Relaxed crystal structures

LiInSiTe4 (I-4), relaxed in r2SCAN+rVV10:
{"group": "I-4", "cell": {"a": 6.207, "c": 11.57}, "sites": [["Li", "2a", 0, 0, 0], ["Si", "2b", 0, 0, 0.5], ["In", "2c", 0, 0.5, 0.25], ["Te", "8g", 0.2036, 0.2576, 0.6287]]}

LiInSiTe4 (I-4), relaxed in r2SCAN:
{"group": "I-4", "cell": {"a": 5.991, "c": 12.728}, "sites": [["In", "2a", 0, 0, 0], ["Si", "2b", 0, 0, 0.5], ["Li", "2c", 0, 0.5, 0.25], ["Te", "8g", 0.2091, 0.2448, 0.6287]]}

In2SnTe4 (I-4), relaxed in r2SCAN+rVV10:
{"group": "I-4", "cell": {"a": 7.308, "c": 9.257}, "sites": [["Sn", "2a", 0, 0, 0], ["In", "2b", 0, 0, 0.5], ["In", "2c", 0, 0.5, 0.25], ["Te", "8g", 0.2224, 0.2401, 0.6578]]}

LiInSnTe4 (I-4), relaxed in r2SCAN+rVV10:
{"group": "I-4", "cell": {"a": 6.366, "c": 12.021}, "sites": [["Li", "2a", 0, 0, 0], ["In", "2b", 0, 0, 0.5], ["Sn", "2c", 0, 0.5, 0.25], ["Te", "8g", 0.2368, 0.2694, 0.6345]]}

MgInGaTe4 (I-4), relaxed in r2SCAN+rVV10:
{"group": "I-4", "cell": {"a": 6.297, "c": 11.972}, "sites": [["Mg", "2a", 0, 0, 0], ["In", "2b", 0, 0, 0.5], ["Ga", "2c", 0, 0.5, 0.25], ["Te", "8g", 0.2431, 0.2577, 0.6413]]}

LiInSiTe4 (I-4), relaxed in r2SCAN:
{"group": "I-4", "cell": {"a": 6.593, "c": 11.042}, "sites": [["Li", "2a", 0, 0, 0], ["In", "2b", 0, 0, 0.5], ["Si", "2c", 0, 0.5, 0.25], ["Te", "8g", 0.2644, 0.2385, 0.6404]]}

MgInAlTe4 (I-4), relaxed in r2SCAN:
{"group": "I-4", "cell": {"a": 6.242, "c": 12.332}, "sites": [["Mg", "2a", 0, 0, 0], ["Al", "2b", 0, 0, 0.5], ["In", "2c", 0, 0.5, 0.25], ["Te", "8g", 0.2173, 0.2577, 0.6288]]}

MgInAlTe4 (I-4), relaxed in r2SCAN+rVV10:
{"group": "I-4", "cell": {"a": 6.309, "c": 11.948}, "sites": [["Mg", "2a", 0, 0, 0], ["In", "2b", 0, 0, 0.5], ["Al", "2c", 0, 0.5, 0.25], ["Te", "8g", 0.244, 0.2569, 0.6414]]}
